Relaxed crystal structures

HoBi2O4Cl (P4/mmm), relaxed in r2SCAN+rVV10:
{"group": "P4/mmm", "cell": {"a": 3.841, "c": 8.866}, "sites": [["Ho", "1a", 0, 0, 0], ["Bi", "2h", 0.5, 0.5, 0.2796], ["O", "4i", 0, 0.5, 0.1538], ["Cl", "1b", 0, 0, 0.5]]}

BiCl3 (P63), relaxed in r2SCAN+rVV10:
{"group": "P6_3", "cell": {"a": 7.564, "c": 4.141}, "sites": [["Bi", "2b", "1/3", "2/3", 0.381], ["Cl", "6c", 0.3867, 0.2951, 0.3143]]}

CaBiO2Cl (P21/m), relaxed in r2SCAN+rVV10:
{"group": "P2_1/m", "cell": {"a": 7.783, "b": 3.997, "c": 6.537, "beta": 107.31}, "sites": [["Bi", "2e", 0.9185, 0.25, 0.1838], ["Ca", "2e", 0.4149, 0.25, 0.1729], ["O", "2e", 0.1014, 0.25, 0.976], ["O", "2e", 0.644, 0.25, 0.0202], ["Cl", "2e", 0.7059, 0.25, 0.5569]]}
